Relaxed point defects in MgHgSi2P4 (I-4)

Each is one defect in a periodic cell, named by the atoms that it adds and removes. Nearby atoms may have rearranged, and its site needn't be the most stable one. Unless it was free, the lattice is the bulk crystal's, which may come from another functional.

One interstitial Se atom (Hg6Mg6P24SeSi12, charge -2), loosely relaxed in r2SCAN:
49
Lattice="2.8372 -8.5116 -5.2141 2.8372 8.5116 -5.2141 8.5116 -2.8372 5.2141" pbc="T T T"
Hg 5.712 -3.041 -7.711
Si 8.374 -0.047 -7.675
Hg 5.731 2.888 -7.642
P 4.319 -1.167 -6.456
P 9.883 -1.203 -6.393
P 4.23 4.571 -6.435
P 7.185 -4.581 -6.323
P 7.129 1.2 -6.285
Mg 2.914 -8.416 -5.194
Si 5.615 -5.761 -5.169
Mg 2.846 2.875 -5.176
Si 5.669 -0.009 -5.106
Mg 8.583 -2.89 -4.999
Mg 8.465 2.829 -4.795
P 6.603 -7.361 -3.964
P 6.719 4.428 -3.963
P 4.458 -4.278 -3.935
P 12.665 -1.363 -3.856
P 10.302 1.348 -3.895
P 4.485 1.468 -3.895
P 10.331 -4.179 -3.781
P 6.798 -1.476 -3.789
P 4.334 7.118 -3.79
Hg 2.724 0.063 -2.65
Si 5.671 2.922 -2.65
Si 5.564 -2.903 -2.562
Si 11.508 -2.788 -2.601
Hg 8.523 5.701 -2.56
Hg 8.605 -0.09 -2.399
Hg 8.011 -5.941 -2.327
P 7.756 2.256 -2.249
P 1.325 1.745 -1.369
P 9.913 -7.373 -1.328
P 4.181 -1.621 -1.337
P 6.947 -4.048 -1.155
P 10.055 -1.73 -1.213
P 10.081 4.107 -1.241
Mg 6.206 -0.319 -0.736
Mg 11.381 -5.726 -0.128
Si 8.434 2.873 -0.07
Si 8.607 -8.561 0.029
Si 8.577 -2.943 -0.008
Si 2.728 -2.657 0.049
Se 6.445 1.751 0.482
P 9.755 -4.373 1.225
P 7.377 -1.508 1.169
P 9.693 1.461 1.219
Si 8.437 0.063 2.433
Si 8.545 -5.653 2.628

One interstitial Se atom (Hg6Mg6P24SeSi12), relaxed in r2SCAN:
49
Lattice="2.8372 -8.5116 -5.2141 2.8372 8.5116 -5.2141 8.5116 -2.8372 5.2141" pbc="T T T"
Hg 5.716 -2.708 -7.83
P 7.084 -4.455 -6.507
P 4.223 -1.121 -6.53
P 6.979 1.269 -6.534
P 4.224 4.519 -6.488
P 9.666 -0.944 -6.328
Si 5.643 -5.589 -5.2
Mg 8.478 -2.848 -5.187
Si 5.624 0.038 -5.215
P 6.562 3.965 -4.169
P 10.22 -4.205 -3.995
P 12.51 -1.367 -4.017
P 4.499 7.195 -3.95
P 6.785 -7.004 -3.907
P 4.48 -4.151 -3.935
P 6.815 -1.404 -3.944
P 4.395 1.363 -3.885
P 10.147 1.485 -3.891
Hg 8.382 4.647 -2.805
Hg 2.774 -5.583 -2.666
Si 11.394 -2.786 -2.688
Si 5.562 -8.371 -2.594
Hg 8.529 -5.594 -2.632
Si 5.669 -2.787 -2.588
Hg 8.446 0.032 -2.584
Si 5.554 2.758 -2.565
Si 11.37 2.819 -2.602
Hg 2.786 -0.054 -2.549
P 9.983 -1.669 -1.372
P 9.964 -7.271 -1.308
P 7.079 -3.965 -1.27
P 1.417 1.719 -1.276
P 4.286 -1.652 -1.229
P 6.994 1.632 -1.225
P 10.032 3.925 -1.207
Mg 11.332 -11.262 -0.05
Mg 5.698 -5.719 -0.101
Si 8.48 -8.388 0.004
Mg 11.348 -5.618 -0.031
Si 2.794 -2.786 -0.007
Si 8.609 -2.842 -0.045
Mg 11.319 -0.012 0.001
Si 8.509 2.786 0.021
Mg 5.592 -0.012 0.16
P 7.722 -1.117 0.969
P 9.686 -4.289 1.297
P 9.779 1.499 1.319
Se 5.716 -1.315 2.492
Si 8.616 0.097 2.604

One interstitial Se atom (Hg6Mg6P24SeSi12, charge +2), relaxed in r2SCAN:
49
Lattice="2.8372 -8.5116 -5.2141 2.8372 8.5116 -5.2141 8.5116 -2.8372 5.2141" pbc="T T T"
Hg 5.684 -2.896 -7.767
Si 8.482 -0.078 -7.768
P 4.318 4.547 -6.559
P 4.312 -1.191 -6.456
P 9.957 -1.242 -6.491
P 7.068 -4.566 -6.437
P 7.159 1.156 -6.444
Mg 8.46 -2.864 -5.196
Si 11.472 -0.231 -5.166
Si 5.701 0.014 -5.191
Mg 2.845 8.346 -5.184
Si 5.563 -5.605 -5.136
Mg 8.476 2.776 -5.055
P 10.399 -4.152 -4.064
P 10.37 1.404 -4.084
P 6.684 -7.201 -3.991
P 4.494 1.476 -3.955
P 4.447 -4.107 -3.9
P 6.858 -1.408 -3.903
P 6.8 4.24 -3.918
P 4.491 7.036 -3.866
P 12.663 -1.514 -3.818
Hg 2.934 -0.206 -2.91
Hg 8.595 0.079 -2.746
Se 10.062 -5.831 -2.634
Si 11.466 -2.843 -2.55
Si 5.579 -2.684 -2.568
Si 5.656 2.849 -2.584
Hg 2.966 -5.656 -2.54
Hg 7.494 -5.566 -2.401
P 10.039 4.019 -1.474
P 9.957 -1.668 -1.398
P 7.148 1.691 -1.357
P 4.226 -1.514 -1.218
P 1.016 1.905 -1.09
P 6.783 -3.767 -1.034
P 10.632 -8.054 -0.897
Mg 11.307 -5.682 -0.206
Mg 11.451 -0.032 -0.196
Si 8.676 2.849 -0.178
Si 8.535 -2.76 -0.073
Si 2.841 -2.808 0.007
Mg 5.73 0.138 -0.003
P 9.676 -4.282 1.129
P 9.876 1.414 1.093
P 7.341 -1.376 1.195
Si 8.587 0.06 2.283
Si 8.621 -5.691 2.507
Hg 5.675 -2.827 2.534

One interstitial Se atom (Hg6Mg6P24SeSi12, charge +4), relaxed in r2SCAN:
49
Lattice="2.8372 -8.5116 -5.2141 2.8372 8.5116 -5.2141 8.5116 -2.8372 5.2141" pbc="T T T"
Mg 5.613 0.048 -10.285
Si 8.338 -0.122 -7.91
Hg 5.631 2.819 -7.857
Hg 5.526 -2.883 -7.746
P 6.998 1.081 -6.558
P 4.144 4.479 -6.581
P 7.079 -4.507 -6.505
P 4.177 -1.165 -6.464
P 9.762 -1.117 -6.459
Si 5.635 -5.648 -5.197
Mg 8.413 -2.843 -5.204
Si 5.62 -0.04 -5.17
Si 11.23 0.043 -5.201
Mg 2.801 -2.803 -5.14
Se 6.818 4.296 -3.959
P 4.402 6.945 -3.951
P 6.737 -7.107 -3.852
P 4.452 -4.247 -3.9
P 10.137 -4.145 -3.945
P 6.791 -1.479 -3.883
P 12.36 -1.359 -3.88
P 4.466 1.442 -3.949
P 9.974 1.582 -3.926
Hg 8.759 -5.77 -2.749
Si 5.529 -2.806 -2.584
Hg 8.357 -0.015 -2.554
Hg 2.757 0.14 -2.585
Si 11.289 -2.808 -2.533
Si 5.59 2.685 -2.505
Mg 6.412 -6.434 -1.263
P 4.204 -1.57 -1.302
P 9.894 -1.6 -1.268
P 9.916 -7.342 -1.177
P 7.03 -3.925 -1.166
P 1.329 1.674 -1.192
P 7.04 1.657 -1.201
P 9.908 4.033 -1.152
Si 2.69 -2.733 -0.226
Si 8.558 -2.735 0.107
Mg 5.602 0.013 0.078
Mg 11.299 0.048 0.056
Si 8.457 2.852 0.074
P 6.323 -4.667 0.85
P 9.666 -4.224 1.333
P 7.302 -1.338 1.329
P 9.61 1.402 1.327
Si 8.447 -5.566 2.645
Si 8.482 0.02 2.678
Hg 5.867 -2.543 3.03

One interstitial Se atom (Hg6Mg6P24SeSi12, charge -1, atomic moments summing to 0.3 μB), relaxed in r2SCAN:
49
Lattice="2.8372 -8.5116 -5.2141 2.8372 8.5116 -5.2141 8.5116 -2.8372 5.2141" pbc="T T T"
Hg 5.637 -2.815 -7.972
Si 8.469 0.008 -7.845
Hg 5.702 2.759 -7.752
P 7.059 -4.48 -6.601
P 4.286 4.562 -6.599
P 9.838 -1.148 -6.499
P 7.083 1.09 -6.466
P 4.189 -1.376 -6.414
Si 5.665 -5.68 -5.311
Mg 8.466 -2.856 -5.303
Si 5.641 -0.108 -5.219
Mg 8.398 2.793 -5.16
Si 11.075 -0.132 -4.889
P 10.17 -4.242 -4.056
P 6.793 -7.127 -4.011
P 4.498 1.413 -4.039
P 6.785 4.308 -3.951
P 4.419 7.233 -4.049
P 4.522 -4.316 -3.914
P 6.825 -1.519 -3.943
P 9.994 1.445 -3.775
P 12.303 -1.586 -3.649
Hg 8.101 -5.225 -3.024
Hg 2.856 -0.054 -2.697
Si 5.616 2.856 -2.676
Si 5.636 -2.873 -2.596
Si 11.3 2.862 -2.591
Hg 8.476 5.733 -2.564
Si 11.232 -3.076 -2.455
Hg 8.344 -0.064 -2.484
Se 10.19 -6.923 -2.146
P 1.478 1.666 -1.457
P 9.84 -1.809 -1.293
P 4.27 -1.639 -1.317
P 6.989 1.724 -1.292
P 9.955 4.098 -1.291
P 6.949 -4.039 -1.208
Mg 11.498 -0.154 -0.375
P 10.255 -8.256 -0.316
Mg 11.184 -11.025 -0.064
Si 8.541 2.833 -0.087
Si 8.442 -2.902 0.025
Si 2.789 -2.761 -0.038
Mg 5.689 -0.001 -0.006
Mg 11.251 -5.884 0.068
P 9.948 1.348 0.866
P 9.635 -4.349 1.233
P 7.365 -1.401 1.245
Si 8.842 -0.005 2.228

One interstitial Se atom (Hg6Mg6P24SeSi12, charge +1, atomic moments summing to 0.5 μB), relaxed in r2SCAN:
49
Lattice="2.8372 -8.5116 -5.2141 2.8372 8.5116 -5.2141 8.5116 -2.8372 5.2141" pbc="T T T"
Hg 5.688 -2.903 -7.809
Si 8.465 -0.097 -7.829
P 7.123 -4.547 -6.467
P 9.908 -1.243 -6.529
P 4.355 -1.141 -6.499
P 7.176 1.183 -6.514
P 4.27 4.493 -6.544
Si 5.632 -5.711 -5.271
Mg 2.938 -2.769 -5.252
Mg 2.883 2.821 -5.272
Mg 8.474 -2.856 -5.198
Si 11.318 -0.085 -5.224
Si 5.747 0.039 -5.23
Mg 8.452 2.828 -5.115
P 10.411 -4.111 -4.092
P 6.746 -7.27 -4.049
P 4.525 -4.226 -3.96
P 10.226 1.444 -4.007
P 4.55 1.453 -3.97
P 6.86 -1.414 -3.923
P 12.599 -1.41 -3.947
P 6.805 4.261 -3.923
P 4.455 7.047 -3.941
Hg 2.885 -0.011 -2.705
Hg 8.555 0.031 -2.655
Hg 2.906 -5.651 -2.613
Si 11.489 -2.792 -2.6
Si 5.602 -2.747 -2.623
Si 5.684 2.84 -2.604
Hg 7.445 -5.6 -2.492
Se 10.033 -5.616 -2.272
P 9.989 -1.674 -1.355
P 1.459 1.57 -1.354
P 10.026 3.992 -1.375
P 4.227 -1.599 -1.301
P 7.118 1.676 -1.305
P 10.251 -7.679 -1.061
P 6.835 -3.78 -1.077
Si 8.636 2.808 -0.093
Si 2.826 -2.828 -0.032
Si 8.587 -2.821 -0.034
Mg 0.02 -0.025 -0.034
Mg 5.757 -0.012 -0.045
P 9.723 -4.294 1.212
P 7.39 -1.424 1.241
P 9.744 1.365 1.246
Si 8.586 -5.687 2.538
Hg 5.707 -2.86 2.55
Si 8.63 -0.104 2.534

One interstitial Se atom (Hg6Mg6P24SeSi12, charge +3, atomic moments summing to 0.5 μB), loosely relaxed in r2SCAN:
49
Lattice="2.8372 -8.5116 -5.2141 2.8372 8.5116 -5.2141 8.5116 -2.8372 5.2141" pbc="T T T"
Si 8.285 -0.123 -7.897
Hg 5.596 2.823 -7.805
Hg 5.528 -2.865 -7.724
P 4.138 4.513 -6.557
P 9.756 -1.131 -6.486
P 6.962 1.078 -6.525
P 7.034 -4.481 -6.438
P 4.148 -1.166 -6.441
Si 11.277 0.001 -5.251
Si 5.478 5.758 -5.312
Si 5.603 -5.644 -5.16
Mg 8.411 -2.817 -5.172
Mg 14.078 -2.764 -5.184
Mg 2.807 2.901 -5.159
Mg 2.812 -2.831 -5.116
Si 5.586 -0.04 -5.138
P 10.163 -4.146 -3.96
P 10.114 1.541 -3.965
P 4.288 7.036 -3.964
P 12.396 -1.383 -3.904
P 4.437 1.442 -3.908
Se 6.66 4.317 -3.893
P 6.712 -7.119 -3.838
P 4.452 -4.25 -3.831
P 6.767 -1.468 -3.842
Hg 8.743 -5.715 -2.711
Hg 8.369 0.066 -2.592
Si 5.566 -2.834 -2.502
Si 11.3 -2.798 -2.542
Hg 2.824 0.067 -2.522
Si 5.533 2.771 -2.498
Mg 6.38 -6.481 -1.276
P 9.926 -1.542 -1.299
P 9.942 -7.345 -1.21
P 7.191 -3.961 -1.207
P 4.221 -1.633 -1.186
P 1.349 1.683 -1.223
P 7.002 1.684 -1.22
P 9.872 4.04 -1.234
Si 8.46 2.856 0.033
Si 8.618 -2.712 0.076
Mg 5.619 0.03 0.097
P 6.44 -4.876 0.722
P 9.709 -4.201 1.335
P 7.338 -1.351 1.31
P 9.618 1.424 1.308
Si 8.467 -5.547 2.618
Si 8.504 0.025 2.646
Hg 5.781 -2.605 2.868
